Relaxed crystal structures

Sc6CoNi2 (Immm), relaxed in r2SCAN:
{"group": "Immm", "cell": {"a": 8.691, "b": 8.779, "c": 8.831}, "sites": [["Sc", "8l", 0, 0.3291, 0.2952], ["Sc", "8m", 0.1756, 0, 0.2618], ["Sc", "8n", 0.1883, 0.2574, 0], ["Co", "2a", 0, 0, 0], ["Co", "2d", 0.5, 0, 0.5], ["Ni", "4e", 0.3478, 0, 0], ["Ni", "4h", 0, 0.126, 0.5]]}

Sc6CoNi2 (I4/mcm), relaxed in r2SCAN:
{"group": "I4/mcm", "cell": {"a": 6.383, "c": 16.711}, "sites": [["Co", "4a", 0, 0, 0.25], ["Ni", "8f", 0, 0, 0.0812], ["Sc", "8h", 0.1754, 0.6754, 0], ["Sc", "16l", 0.1782, 0.6782, 0.3325]]}

Sc3Ir4In (R-3m), relaxed in r2SCAN:
{"group": "R-3m", "cell": {"a": 4.536, "c": 22.265}, "sites": [["Sc", "3a", 0, 0, 0], ["Sc", "6c", 0, 0, 0.2481], ["Ir", "6c", 0, 0, 0.1225], ["Ir", "6c", 0, 0, 0.3733], ["In", "3b", 0, 0, 0.5]]}
